Relaxed structures from a DFT study of a vacancy of O next to a vacancy of O in SnO (P4/nmm)

They can include metastable forms, forms that only their symmetry keeps from distorting, and reference structures, such as a clean host or a free molecule. Many lattices were held, and may come from another functional. Learned potentials proposed many of the starting structures, and made any amorphous part.

A supercell with the defect (58 O and 60 Sn atoms, charge +2), relaxed in r2SCAN:
118
Lattice="-3.8079 -7.6159 9.8774 7.6159 3.8079 9.8774 -7.6159 11.4238 0" pbc="T T T"
Sn -2.857 4.738 1.154
Sn -6.563 8.571 1.15
Sn -0.918 -0.996 3.806
Sn -0.947 2.846 3.806
Sn -4.732 2.858 3.789
Sn -4.767 6.676 3.809
Sn -0.984 6.699 3.803
Sn -4.784 10.468 3.837
O -2.856 -0.968 4.918
O -0.938 0.928 4.926
O -4.735 4.745 4.944
O -0.964 4.789 4.9
O -6.657 6.649 4.948
O 0.951 -0.973 5.016
O -4.758 0.969 4.961
O 2.836 0.974 4.988
O -2.818 2.845 4.952
O 0.919 2.872 4.98
O -2.853 6.689 4.987
O -8.569 8.544 4.991
O -4.758 8.564 4.984
O -0.952 8.587 4.986
O -2.863 10.487 4.97
Sn -2.882 -2.857 6.088
Sn -2.841 0.933 6.091
Sn 0.927 0.947 6.138
Sn -6.678 4.736 6.093
Sn -2.85 4.764 6.1
Sn 0.927 4.784 6.095
Sn -6.661 8.539 6.137
Sn -2.863 8.578 6.14
Sn -2.845 12.387 6.081
Sn -1.04 14.217 8.649
Sn -0.937 -0.954 8.704
Sn -4.796 -0.859 8.711
Sn -4.742 2.849 8.718
Sn 2.789 2.841 8.712
Sn -8.667 2.852 8.729
Sn -0.941 2.865 8.711
Sn 2.896 6.539 8.707
Sn -8.613 6.706 8.727
Sn -4.757 6.661 8.72
Sn -0.944 6.668 8.718
Sn -4.775 10.476 8.724
Sn -0.915 10.489 8.758
O -4.88 -2.729 9.821
O -2.87 -0.914 9.819
O -0.928 0.938 9.848
O -6.769 2.779 9.807
O 4.755 2.826 9.762
O -8.759 4.743 9.844
O -6.72 6.62 9.849
O 0.987 6.656 9.839
O 2.97 8.466 9.766
O -0.985 -2.848 9.917
O 0.953 -0.974 9.891
O -6.86 -0.744 9.892
O 2.83 0.961 9.883
O -2.828 2.847 9.873
O 0.93 2.87 9.908
O 6.863 4.549 9.863
O -4.79 4.71 9.887
O 2.872 4.723 9.937
O -0.953 4.782 9.866
O 4.883 6.537 9.934
O -2.853 6.67 9.887
O -4.761 8.563 9.869
O -0.894 8.612 9.907
O -2.823 10.523 9.868
O 1.146 10.489 9.911
O -0.845 12.453 9.949
O -2.968 -4.659 9.99
O -4.753 0.983 9.993
Sn 0.945 -2.859 11.039
Sn -2.893 -2.731 11.048
Sn 0.943 0.942 11.045
Sn -2.787 0.967 11.043
Sn 4.744 0.959 11.038
Sn -6.699 4.743 10.998
Sn 4.799 4.669 11.044
Sn -2.839 4.756 11.031
Sn 1 8.527 11.029
Sn -2.857 8.572 11.038
Sn -2.873 -6.473 11.135
Sn -6.573 1.015 11.106
Sn 0.938 4.762 11.051
Sn -0.925 2.862 13.618
Sn -4.752 6.652 13.617
Sn -0.956 6.69 13.619
Sn -0.984 -4.764 13.701
Sn -0.926 -0.976 13.662
Sn 2.851 -0.956 13.656
Sn -4.77 2.844 13.677
Sn 2.843 2.877 13.666
Sn -0.938 10.494 13.662
O -0.95 4.781 14.742
O -2.861 -0.933 14.777
O 4.736 -0.938 14.812
O -0.918 0.935 14.776
O 2.82 0.964 14.803
O -2.835 2.833 14.768
O 0.94 2.88 14.829
O -4.753 4.744 14.787
O -6.663 6.643 14.773
O -2.859 6.666 14.773
O 0.954 6.687 14.765
O -4.762 8.542 14.768
O -0.959 8.581 14.808
O -0.946 -2.874 14.857
O 0.965 -0.982 14.856
Sn -2.824 0.956 15.934
Sn 0.949 0.962 15.949
Sn -2.83 4.763 15.92
Sn -2.85 8.555 15.946
Sn 0.985 -2.892 15.954
Sn 0.921 4.805 15.951
Sn -0.931 2.665 18.497
Sn 2.859 -0.928 18.602
